Relaxed structures from a DFT study of an O vacancy in amorphous In-Zn oxide (In:Zn = 5:1)

They can include metastable forms and reference structures, such as a clean host or a free molecule. Learned potentials proposed many of the starting structures, and made any amorphous part.

A periodic cell (In60O101Zn12, charge +2), relaxed in r2SCAN:
173
Lattice="13.2354 0 0 0 13.2354 0 0 0 13.2354" pbc="T T T"
O 10.954 2.928 0.063
O 3.352 4.268 0.183
In 6.714 6.152 0.352
Zn 13.23 6.337 0.392
O 0.721 11.588 0.503
In 7.303 13.188 0.564
O 8.253 1.831 0.651
In 12.897 3.043 0.813
O 4.719 6.89 0.776
O 9.034 8.626 0.847
O 11.29 10.518 0.848
O 5.28 12.64 1.048
O 6.603 4.104 1.113
O 11.221 6.268 1.148
O 0.174 1.011 1.28
O 1.643 6.397 1.307
In 11.132 8.487 1.275
In 4.357 8.888 1.279
Zn 4.816 3.448 1.416
O 2.334 9.485 1.389
O 3.442 1.966 1.495
In 12.062 12.411 1.453
Zn 2.374 4.715 1.898
O 6.293 9.547 1.897
O 10.442 0.108 2.271
In 7.76 2.935 2.444
In 1.639 11.241 2.404
O 0.941 3.592 2.503
O 6.923 6.654 2.498
O 7.746 12.37 2.488
In 8.082 8.387 2.62
In 4.489 0.58 2.722
O 11.473 3.541 2.705
In 1.641 1.536 2.806
In 1.498 7.83 2.758
O 4.089 4.613 2.875
In 10.478 5.458 2.894
O 2.632 12.875 2.92
O 12.535 8.254 2.991
In 4.956 6.408 3.165
O 3.672 8.024 3.221
O 5.892 2.202 3.318
O 13.03 11.903 3.291
O 8.709 4.538 3.377
In 6.43 11.114 3.423
In 10.762 1.748 3.451
O 9.549 7.285 3.737
In 9.423 12.272 3.786
O 8.705 1.759 3.932
O 12.994 1.594 4.001
O 1.46 9.667 3.979
O 10.402 10.444 3.957
In 12.47 10.068 4.174
O 3.116 1.954 4.324
O 7.723 9.574 4.288
Zn 4.346 3.408 4.403
In 12.897 3.679 4.376
O 1.269 6.484 4.423
O 5.377 12.79 4.379
In 7.929 6.019 4.612
O 5.076 10.097 4.667
In 6.966 0.952 4.803
O 11.512 5.34 4.761
In 3.216 9.214 4.979
O 10.735 0.256 5.106
O 5.937 6.618 5.072
In 12.601 7.049 5.066
In 12.805 13.138 5.199
O 7.946 12.363 5.336
In 9.585 9.118 5.365
O 3.796 4.755 5.705
In 6.31 8.632 5.734
O 11.685 8.728 5.779
O 13.02 11.148 5.95
Zn 4.953 11.58 6.022
Zn 2.343 1.968 6.066
O 11.332 3.023 6.124
O 0.926 3.53 6.127
O 8.279 7.697 6.132
In 1.875 5.455 6.195
O 1.291 0.373 6.251
O 6.404 2.299 6.315
Zn 10.203 4.568 6.299
O 8.23 4.913 6.375
O 4.068 8.059 6.504
O 3.179 10.674 6.574
In 10.199 1.332 6.85
O 0.15 6.441 6.934
In 4.795 6.067 6.978
O 6.59 10.072 7.125
In 1.578 11.828 7.142
O 9.819 10.293 7.257
In 7.958 11.658 7.355
In 11.967 10.04 7.46
O 5.614 12.548 7.576
O 12.095 0.88 7.718
In 5.256 1.319 7.716
O 3.341 2.011 7.759
In 12.867 2.849 7.757
In 7.25 3.619 7.796
O 10.306 5.752 7.89
In 8.371 6.668 7.913
O 8.962 0.124 7.978
Zn 3.668 9.263 7.983
O 2.814 5.755 8.092
O 9.254 2.874 8.163
O 6.212 7.143 8.177
O 5.29 4.474 8.439
In 12.136 6.39 8.543
O 0.019 11.313 8.524
O 11.548 8.526 8.904
Zn 6.695 9.167 8.906
In 3.27 3.828 9.038
O 2.776 12.282 8.961
O 6.614 1.927 9.224
O 1.215 2.764 9.208
Zn 4.749 11.771 9.181
O 12.124 4.19 9.286
O 7.91 5.112 9.305
O 2.261 9.027 9.311
O 4.925 9.841 9.416
In 9.672 9.762 9.426
O 7.832 10.874 9.427
O 8.379 8.082 9.515
In 11.911 13.059 9.523
In 8.697 1.379 9.658
In 9.942 4.339 9.651
In 2.251 0.942 9.769
In 2.168 6.946 9.79
In 6.007 5.885 9.969
In 1.361 10.948 10.085
O 10.717 11.46 10.107
O 0.138 6.659 10.19
O 10.736 1.333 10.317
O 3.76 2.259 10.431
O 0.553 13.08 10.519
O 4.303 6.992 10.552
O 2.374 4.971 10.733
Zn 5.571 1.334 10.798
O 5.45 12.573 10.838
In 0.461 4.02 10.87
O 10.573 6.083 10.924
Zn 7.457 12.018 10.895
In 12.153 8.142 11.003
In 3.955 9.052 11.098
O 8.961 3.172 11.199
O 13.063 10.081 11.29
O 8.164 0.513 11.501
In 8.915 7.316 11.526
O 10.253 9.015 11.469
O 2.685 10.719 11.695
O 5.949 5.028 11.845
O 2.377 7.878 12.026
O 2.803 0.303 12.113
In 11.154 10.976 12.075
O 7.005 7.841 12.192
In 10.04 1.355 12.341
O 1.011 2.449 12.285
In 7.221 3.329 12.412
In 3.523 6.04 12.405
In 4.228 12.044 12.527
In 0.708 0.252 12.592
O 5.567 2.013 12.584
In 3.29 2.332 12.578
O 12.791 4.763 12.642
O 11.58 13.024 12.65
O 7.881 11.462 12.718
In 10.584 4.902 12.756
O 5 9.95 12.751
O 8.639 5.621 12.875
In 1.18 9.556 12.859
O 12.749 8.131 13.09
In 7.191 9.647 13.177

A periodic cell (In60O101Zn12, charge +2), relaxed in HSE06:
173
Lattice="13.2354 0 0 0 13.2354 0 0 0 13.2354" pbc="T T T"
O 10.94 2.947 0.039
O 3.346 4.287 0.155
In 6.745 6.168 0.347
Zn 13.232 6.343 0.404
O 0.725 11.593 0.501
O 8.232 1.796 0.647
In 7.35 13.139 0.613
In 12.876 3.033 0.805
O 4.742 6.897 0.755
O 11.311 10.519 0.828
O 9.061 8.675 0.918
O 5.304 12.683 1.002
O 6.622 4.108 1.081
O 11.213 6.271 1.17
O 0.168 1.015 1.263
In 11.154 8.498 1.275
In 4.355 8.88 1.26
Zn 4.819 3.477 1.397
O 1.586 6.41 1.401
O 2.345 9.502 1.386
In 12.063 12.408 1.439
O 3.445 1.993 1.482
Zn 2.364 4.72 1.866
O 6.281 9.542 1.916
O 10.459 0.067 2.309
In 7.75 2.931 2.423
In 1.643 11.252 2.397
O 0.921 3.59 2.488
O 6.921 6.659 2.48
O 7.774 12.288 2.499
In 8.087 8.367 2.649
In 4.499 0.585 2.672
O 11.443 3.511 2.718
In 1.646 1.549 2.777
In 1.495 7.87 2.791
O 4.093 4.648 2.852
In 10.472 5.444 2.904
O 2.638 12.897 2.852
O 12.538 8.285 2.99
In 4.967 6.433 3.155
O 3.69 8.041 3.207
O 5.9 2.176 3.273
O 13.025 11.882 3.274
In 10.737 1.725 3.449
O 8.691 4.538 3.357
In 6.444 11.084 3.458
O 9.532 7.248 3.765
In 9.43 12.251 3.815
O 8.687 1.74 3.89
O 12.991 1.578 3.976
O 1.492 9.712 3.974
O 10.407 10.44 4.015
In 12.473 10.057 4.183
O 3.084 1.962 4.313
O 7.727 9.546 4.308
O 5.38 12.786 4.331
Zn 4.249 3.447 4.377
In 12.873 3.635 4.376
In 7.928 6.001 4.621
O 1.327 6.685 4.567
O 11.557 5.331 4.729
O 5.085 10.092 4.704
In 6.959 0.949 4.775
In 3.225 9.194 4.981
O 10.744 0.273 5.123
O 5.95 6.623 5.059
In 12.604 7.036 5.125
In 12.809 13.11 5.138
O 7.944 12.372 5.34
In 9.588 9.099 5.391
O 3.762 4.798 5.694
In 6.319 8.627 5.762
O 11.691 8.717 5.795
O 12.992 11.148 5.945
Zn 4.898 11.614 5.988
Zn 2.305 1.947 6.056
O 0.908 3.534 6.117
O 8.288 7.683 6.149
O 1.269 0.338 6.216
O 11.334 3.02 6.153
In 1.849 5.46 6.226
O 6.428 2.271 6.309
Zn 10.207 4.559 6.331
O 8.237 4.898 6.371
O 4.098 8.068 6.506
O 3.15 10.663 6.57
In 10.236 1.318 6.886
In 4.783 6.07 6.966
O 0.081 6.334 6.974
O 6.656 10.056 7.14
In 1.557 11.818 7.132
O 9.835 10.286 7.271
In 7.983 11.65 7.349
In 11.967 10.04 7.465
O 5.559 12.555 7.548
In 5.246 1.325 7.687
O 3.345 2.027 7.727
O 12.105 0.912 7.789
In 12.862 2.879 7.774
In 7.252 3.603 7.778
O 10.292 5.739 7.919
In 8.364 6.656 7.92
O 8.965 0.121 7.974
Zn 3.663 9.262 7.985
O 2.811 5.761 8.096
O 9.247 2.863 8.173
O 6.215 7.116 8.162
O 5.275 4.462 8.413
O 0.049 11.273 8.516
In 12.106 6.373 8.604
O 11.551 8.531 8.911
Zn 6.713 9.186 8.919
In 3.256 3.818 9.019
O 2.749 12.298 8.954
O 6.595 1.915 9.197
O 1.211 2.766 9.202
Zn 4.729 11.774 9.163
O 12.12 4.182 9.323
O 7.891 5.092 9.284
O 2.275 9.009 9.33
O 4.927 9.842 9.416
In 9.683 9.763 9.432
O 7.864 10.883 9.433
O 8.389 8.078 9.514
In 8.672 1.368 9.65
In 11.903 13.088 9.571
In 9.916 4.319 9.665
In 2.225 0.942 9.764
In 2.172 6.938 9.804
In 5.993 5.858 9.928
In 1.374 10.947 10.081
O 10.768 11.442 10.104
O 0.14 6.698 10.2
O 10.701 1.341 10.328
O 3.722 2.247 10.409
O 4.316 6.995 10.527
O 0.548 13.081 10.535
O 2.373 4.967 10.713
Zn 5.544 1.329 10.778
O 5.437 12.571 10.824
In 0.473 4.008 10.886
O 10.553 6.045 10.909
Zn 7.438 12.012 10.906
In 12.185 8.191 10.999
In 3.961 9.055 11.094
O 8.91 3.167 11.196
O 13.096 10.095 11.306
O 8.166 0.504 11.48
In 8.93 7.319 11.505
O 10.273 9.008 11.463
O 2.696 10.72 11.685
O 5.952 5.075 11.832
O 2.424 7.869 12.046
O 2.814 0.303 12.136
In 11.179 10.984 12.074
O 7.059 7.869 12.23
In 10.012 1.372 12.332
O 1.011 2.444 12.282
In 7.191 3.334 12.393
In 3.614 6.028 12.361
O 5.521 2.09 12.525
In 4.241 12.045 12.515
In 0.734 0.244 12.603
In 3.285 2.341 12.567
O 12.8 4.759 12.654
O 7.869 11.451 12.724
O 11.553 13.03 12.653
In 10.597 4.93 12.765
O 5.003 9.95 12.75
O 8.665 5.661 12.873
In 1.209 9.549 12.861
O 12.76 8.137 13.083
In 7.206 9.65 13.228

A periodic cell (In60O101Zn12, charge +2), relaxed in r2SCAN:
173
Lattice="13.2354 0 0 0 13.2354 0 0 0 13.2354" pbc="T T T"
O 3.413 4.231 0.209
In 6.809 6.213 0.356
O 0.793 11.869 0.55
O 11.658 10.437 0.647
O 8.48 1.868 0.659
O 4.786 7 0.727
In 12.891 3.248 0.769
In 8.639 12.99 0.817
O 9.135 8.819 0.902
O 13.181 1.124 1.149
O 6.64 4.126 1.099
O 10.981 6.326 1.172
In 11.211 8.421 1.242
In 4.258 9.094 1.204
O 2.082 9.424 1.225
Zn 4.849 3.386 1.449
In 12.047 12.432 1.403
O 3.466 1.853 1.507
O 1.56 6.331 1.472
O 4.157 11.385 1.597
O 6.344 9.48 1.785
Zn 2.423 4.715 1.895
In 1.955 11.314 2.343
O 10.275 13.123 2.34
In 7.756 2.948 2.423
O 0.911 3.631 2.482
O 7.019 6.702 2.457
O 7.665 12.22 2.475
O 11.354 3.448 2.594
In 8.139 8.495 2.638
In 1.499 1.608 2.698
In 1.479 7.923 2.689
O 4.152 4.68 2.844
In 10.435 5.429 2.902
In 4.967 6.541 2.963
O 12.552 8.274 2.98
In 4.228 0.752 3.142
O 3.678 8.149 3.084
In 6.039 11.106 3.146
O 13.011 11.925 3.196
O 2.352 13.047 3.278
In 10.69 1.65 3.406
O 5.847 2.292 3.376
O 8.694 4.497 3.475
O 9.52 7.286 3.786
O 12.902 1.588 3.917
O 8.643 1.694 3.853
O 1.51 9.83 3.869
O 10.408 10.37 3.908
In 9.279 12.092 3.957
In 12.52 10.103 4.096
O 3.047 2.156 4.305
O 7.694 9.71 4.269
Zn 4.386 3.552 4.421
In 12.799 3.633 4.351
O 5.366 12.794 4.4
O 11.767 5.415 4.5
In 7.854 6.038 4.575
O 4.952 10.094 4.634
O 1.554 7.088 4.743
In 6.923 0.998 4.829
O 5.86 6.666 4.96
In 3.086 9.068 4.989
In 12.869 13.09 5.049
O 10.755 0.176 5.057
In 12.691 7.122 5.052
In 9.594 9.04 5.327
O 7.961 12.535 5.492
In 6.273 8.686 5.623
O 3.735 4.753 5.757
O 11.7 8.755 5.755
O 13.038 11.148 5.91
Zn 2.278 2.01 6.035
O 11.244 3.005 6.027
O 0.869 3.543 6.088
O 8.193 7.715 6.092
Zn 4.954 11.434 6.115
In 1.832 5.493 6.218
O 1.225 0.415 6.268
O 6.298 2.272 6.358
O 8.053 4.905 6.378
Zn 9.929 4.305 6.455
O 4.093 8.079 6.525
O 3.1 10.61 6.585
In 10.215 1.212 6.802
In 4.769 6.099 6.934
O 0.03 6.306 6.91
O 6.492 10.097 7.081
In 1.558 11.844 7.109
O 9.777 10.3 7.199
In 11.938 10.079 7.402
In 7.884 11.649 7.398
O 3.273 1.981 7.726
In 12.823 2.854 7.719
O 5.547 12.509 7.655
O 12.065 0.899 7.758
In 5.183 1.276 7.79
In 7.152 3.58 7.834
O 10.228 5.693 7.837
In 8.311 6.636 7.84
O 9.04 0.028 8.012
Zn 3.597 9.243 7.999
O 9.217 2.858 8.052
O 2.785 5.755 8.091
O 6.188 7.133 8.138
O 5.254 4.48 8.432
In 12.043 6.362 8.535
O 13.207 11.361 8.51
O 11.498 8.544 8.827
Zn 6.595 9.146 8.86
In 3.264 3.795 9.01
O 2.73 12.253 8.98
O 6.588 1.884 9.227
O 1.166 2.765 9.172
O 12.075 4.163 9.264
O 7.886 5.118 9.317
In 9.629 9.764 9.34
Zn 4.721 11.744 9.295
O 8.338 8.082 9.393
O 2.217 8.985 9.372
O 4.845 9.814 9.428
O 7.754 10.834 9.443
In 11.894 12.993 9.532
In 8.673 1.313 9.593
In 9.912 4.295 9.625
In 2.211 0.953 9.658
In 2.135 6.858 9.815
In 5.987 5.907 9.911
O 0.081 6.691 10.136
In 1.332 10.929 10.079
O 10.605 11.464 10.133
O 10.733 1.31 10.283
O 3.776 2.155 10.353
O 4.314 7.017 10.473
O 0.535 13.129 10.595
O 2.423 4.869 10.699
In 0.459 3.999 10.842
O 10.58 6.088 10.768
In 12.143 8.272 10.899
Zn 5.819 1.154 10.967
O 8.837 3.1 11.04
Zn 7.432 11.975 10.952
O 5.421 12.437 11.015
In 3.803 8.987 11.09
O 12.957 10.188 11.188
In 8.869 7.22 11.298
O 7.992 0.523 11.409
O 10.155 8.959 11.39
O 5.879 5.12 11.839
O 2.546 10.601 11.778
O 2.3 7.487 11.999
O 2.946 0.284 12.23
In 9.995 1.629 12.209
O 7.091 7.813 12.151
In 10.518 10.955 12.162
O 1.117 2.522 12.3
In 3.785 5.922 12.327
In 7.236 3.449 12.375
In 3.413 2.356 12.491
In 0.905 0.409 12.613
O 5.578 2.17 12.561
O 12.993 4.975 12.598
O 5.07 9.873 12.584
In 10.764 5.185 12.701
O 8.619 5.488 12.677
O 8.322 11.301 12.66
In 4.095 11.846 12.654
O 11.127 3.166 12.923
Zn 0.78 6.597 12.991
O 12.728 8.074 12.963
In 0.7 9.895 12.981
O 10.647 12.949 12.97
In 7.247 9.607 13.119

A periodic cell (In60O101Zn12, charge +2), relaxed in HSE06:
173
Lattice="13.2354 0 0 0 13.2354 0 0 0 13.2354" pbc="T T T"
O 3.407 4.239 0.162
In 6.809 6.232 0.36
O 0.793 11.844 0.541
O 11.636 10.443 0.63
O 8.48 1.802 0.685
In 12.886 3.207 0.727
O 4.785 7.002 0.725
In 8.676 12.957 0.883
O 9.153 8.846 0.952
O 13.189 1.095 1.124
O 6.655 4.124 1.073
O 10.945 6.329 1.177
In 11.223 8.422 1.236
In 4.26 9.081 1.204
O 2.088 9.416 1.226
Zn 4.85 3.425 1.418
In 12.059 12.414 1.394
O 3.489 1.904 1.515
O 1.547 6.345 1.478
O 4.173 11.34 1.595
O 6.343 9.472 1.806
Zn 2.408 4.714 1.854
In 1.962 11.306 2.332
In 7.746 2.941 2.407
O 0.894 3.608 2.428
O 7.012 6.707 2.444
O 10.31 13.085 2.382
O 7.699 12.148 2.493
O 11.331 3.421 2.626
In 1.5 1.609 2.67
In 1.484 7.922 2.704
In 8.142 8.475 2.657
O 4.144 4.712 2.814
In 10.429 5.408 2.904
In 4.978 6.553 2.968
O 12.559 8.297 2.969
In 4.233 0.809 3.148
O 3.685 8.148 3.089
In 6.006 11.122 3.117
O 13.027 11.901 3.183
O 2.379 13.063 3.197
In 10.677 1.631 3.412
O 5.857 2.315 3.389
O 8.67 4.503 3.45
O 8.632 1.676 3.82
O 9.509 7.255 3.809
O 12.914 1.579 3.902
O 1.535 9.832 3.866
O 10.427 10.377 3.972
In 9.285 12.072 3.988
In 12.53 10.092 4.1
O 3.027 2.165 4.304
In 12.799 3.617 4.326
O 7.728 9.668 4.289
O 5.382 12.821 4.348
Zn 4.333 3.588 4.392
O 11.816 5.414 4.439
In 7.862 6.025 4.593
O 4.985 10.108 4.638
In 6.93 1.008 4.829
O 1.528 7.083 4.75
O 5.885 6.682 4.953
In 3.12 9.097 4.976
In 12.878 13.072 5.006
O 10.773 0.195 5.077
In 12.687 7.109 5.061
In 9.606 9.014 5.338
O 7.965 12.543 5.498
In 6.304 8.695 5.622
O 3.717 4.805 5.734
O 11.71 8.738 5.763
O 13.028 11.143 5.901
Zn 2.245 2 6.034
O 11.247 3.01 6.065
O 0.853 3.551 6.072
O 8.21 7.707 6.121
Zn 4.976 11.433 6.128
O 1.217 0.382 6.237
In 1.813 5.498 6.224
O 6.326 2.248 6.379
O 8.049 4.9 6.392
Zn 9.913 4.286 6.52
O 4.105 8.094 6.504
O 3.096 10.617 6.576
In 10.264 1.204 6.832
In 4.753 6.118 6.924
O 13.232 6.272 6.913
O 6.516 10.114 7.071
In 1.544 11.83 7.097
O 9.792 10.296 7.21
In 11.939 10.079 7.396
In 7.925 11.645 7.391
O 3.276 1.989 7.714
In 12.803 2.898 7.719
O 5.521 12.527 7.662
O 12.077 0.934 7.832
In 5.183 1.287 7.799
In 7.143 3.577 7.843
O 10.214 5.7 7.876
In 8.297 6.631 7.857
O 9.05 0.043 8.003
Zn 3.599 9.245 7.988
O 9.219 2.869 8.078
O 2.775 5.768 8.084
O 6.179 7.126 8.131
O 5.231 4.482 8.418
In 12.032 6.369 8.547
O 13.214 11.346 8.501
O 11.494 8.557 8.828
Zn 6.606 9.167 8.85
In 3.247 3.802 9.007
O 2.707 12.267 8.966
O 1.149 2.788 9.138
O 6.584 1.896 9.222
O 12.063 4.173 9.286
O 7.857 5.109 9.317
In 9.644 9.755 9.344
Zn 4.708 11.755 9.299
O 8.34 8.079 9.404
O 2.233 8.979 9.369
O 4.848 9.82 9.419
O 7.787 10.833 9.425
In 2.172 0.974 9.586
In 8.679 1.319 9.582
In 9.894 4.308 9.647
In 11.897 12.999 9.574
In 2.123 6.862 9.818
In 5.955 5.904 9.882
O 0.067 6.74 10.121
In 1.35 10.925 10.06
O 10.639 11.442 10.158
O 10.7 1.276 10.336
O 3.689 2.158 10.35
O 4.304 7.021 10.469
O 0.553 13.14 10.593
O 2.392 4.881 10.671
In 0.463 3.983 10.84
O 10.552 6.068 10.793
In 12.152 8.308 10.895
Zn 5.927 1.108 11.014
Zn 7.426 11.941 10.954
O 5.417 12.413 11.032
O 8.823 3.104 11.053
In 3.812 8.988 11.075
O 13.014 10.176 11.182
In 8.871 7.23 11.305
O 7.958 0.512 11.351
O 10.163 8.958 11.39
O 5.876 5.176 11.823
O 2.567 10.6 11.757
O 2.297 7.479 11.992
In 9.948 1.631 12.239
O 7.132 7.838 12.195
In 10.48 10.958 12.179
O 2.982 0.276 12.347
O 1.1 2.504 12.288
In 7.212 3.529 12.327
In 3.785 5.945 12.324
O 5.584 2.231 12.504
In 3.427 2.348 12.474
In 0.943 0.387 12.609
O 12.975 4.952 12.585
O 5.069 9.849 12.589
In 10.75 5.18 12.717
O 8.602 5.496 12.671
O 8.306 11.299 12.676
In 4.103 11.817 12.66
O 11.083 3.166 12.965
Zn 0.759 6.589 12.995
O 12.725 8.086 12.957
In 0.731 9.881 12.97
O 10.607 12.944 12.999
In 7.253 9.613 13.166

A periodic cell (In60O101Zn12), relaxed in r2SCAN:
173
Lattice="13.2354 0 0 0 13.2354 0 0 0 13.2354" pbc="T T T"
O 11.001 3.029 0.006
O 3.229 4.409 0.185
In 6.843 6.23 0.419
O 0.726 11.692 0.43
Zn 0.17 6.317 0.611
In 7.605 13.134 0.598
O 8.304 1.9 0.67
In 12.919 3.055 0.763
O 4.85 6.899 0.828
O 9.038 8.529 0.83
O 11.32 10.438 0.848
O 6.584 4.173 1.133
In 4.089 8.902 1.083
O 5.576 12.892 1.106
O 0.151 1.026 1.242
O 11.228 6.219 1.223
In 11.148 8.417 1.276
Zn 4.745 3.651 1.4
In 12.096 12.35 1.438
O 3.482 2.111 1.508
O 3.911 10.927 1.61
O 1.635 9.373 1.714
Zn 2.245 4.976 1.849
O 6.299 9.392 1.765
In 1.898 11.403 2.178
O 10.542 0.035 2.42
O 0.954 3.642 2.363
O 7.823 12.05 2.4
In 7.759 2.997 2.456
O 7.023 6.681 2.544
In 8.094 8.519 2.64
In 1.335 7.507 2.71
In 4.494 0.767 2.762
In 1.642 1.661 2.781
O 11.473 3.564 2.789
O 3.977 4.785 2.849
In 5.904 11.203 2.822
In 10.508 5.502 3.025
O 12.375 8.107 3.031
O 2.61 13.07 3.026
In 4.994 6.543 3.057
O 3.515 7.992 3.108
O 13.229 11.756 3.241
O 5.897 2.35 3.417
O 8.726 4.544 3.449
In 10.803 1.743 3.559
O 8.696 1.7 3.823
O 9.523 7.323 3.76
In 9.376 12.176 3.83
O 13.056 1.667 4.013
O 10.521 10.449 4.019
In 12.584 9.94 4.141
O 3.116 2.096 4.329
Zn 4.371 3.532 4.343
In 13.001 3.836 4.324
O 0.976 5.745 4.345
O 7.796 9.684 4.301
O 5.445 12.816 4.277
O 5.004 10.105 4.504
In 7.914 6.064 4.617
O 1.164 8.667 4.591
In 6.99 0.992 4.823
O 11.459 5.39 4.917
In 3.16 9.129 4.921
O 5.917 6.701 5.02
In 12.902 13.063 5.027
O 10.834 0.228 5.159
In 12.737 7.058 5.176
In 9.627 9.074 5.338
O 8.109 12.584 5.486
In 6.344 8.751 5.574
O 3.857 4.762 5.726
O 11.666 8.667 5.854
O 13.083 11.1 5.909
Zn 5.019 11.538 5.923
Zn 2.311 1.929 6.038
O 8.247 7.724 6.142
O 11.258 2.957 6.21
O 0.893 3.437 6.194
In 1.891 5.298 6.219
O 1.26 0.345 6.273
Zn 10.192 4.553 6.307
O 6.447 2.286 6.381
O 8.192 4.933 6.412
O 4.093 8.081 6.492
O 3.166 10.665 6.483
In 10.242 1.213 6.936
In 4.844 6.121 6.935
O 6.562 10.129 7.047
O 0.29 6.467 7.05
In 1.561 11.78 7.134
O 9.836 10.305 7.277
In 11.987 10.033 7.436
In 7.985 11.657 7.37
O 5.559 12.53 7.546
In 5.264 1.297 7.731
O 3.334 1.981 7.749
In 12.816 2.83 7.786
O 12.097 0.867 7.924
In 7.256 3.615 7.859
O 10.315 5.719 7.931
In 8.384 6.652 7.887
Zn 3.668 9.307 7.935
O 2.89 5.701 8.043
O 9.028 0.049 8.14
O 9.216 2.834 8.232
O 6.216 7.163 8.203
O 5.324 4.495 8.468
In 12.141 6.389 8.578
O 0.018 11.285 8.551
Zn 6.68 9.179 8.82
O 11.564 8.516 8.923
O 2.756 12.269 8.954
In 3.33 3.805 9.052
O 1.227 2.843 9.189
Zn 4.749 11.808 9.221
O 6.576 1.881 9.281
O 12.131 4.196 9.339
O 4.919 9.874 9.346
O 7.927 5.16 9.377
O 8.406 8.09 9.442
O 2.313 9.006 9.367
In 9.696 9.762 9.412
O 7.808 10.841 9.429
In 2.186 0.98 9.578
In 2.183 6.903 9.6
In 8.649 1.349 9.746
In 9.948 4.288 9.675
In 11.864 13.011 9.697
In 6.008 5.967 9.964
In 1.375 10.969 10.141
O 0.197 6.681 10.21
O 10.679 11.411 10.248
O 10.691 1.327 10.415
O 3.696 2.173 10.421
O 4.221 7.081 10.487
O 0.593 13.118 10.566
O 2.449 5.01 10.697
Zn 5.532 1.268 10.883
In 0.516 4.105 10.88
O 10.612 6.041 10.914
Zn 7.387 11.967 10.915
O 5.441 12.535 10.924
In 12.172 8.213 11.021
In 3.947 9.14 11.066
O 8.871 3.108 11.169
O 13.186 9.998 11.282
In 8.92 7.227 11.38
O 10.199 8.959 11.475
O 8.082 0.439 11.621
O 2.694 10.742 11.774
O 5.841 5.158 11.859
O 7.045 7.743 12.08
O 1.059 2.483 12.258
In 3.782 6.06 12.337
In 10.426 11.033 12.303
O 2.959 0.306 12.421
In 10.002 1.438 12.413
In 7.215 3.449 12.415
O 5.511 2.256 12.507
O 5.211 9.989 12.546
In 0.881 0.295 12.613
In 3.31 2.398 12.581
O 8.239 11.276 12.647
O 12.914 4.855 12.697
O 2.808 8.091 12.652
In 10.675 5.014 12.804
O 8.62 5.486 12.783
In 4.288 11.968 12.805
O 11.226 12.964 12.783
In 1.085 9.591 12.96
O 12.771 7.989 13.08
In 7.226 9.54 13.1
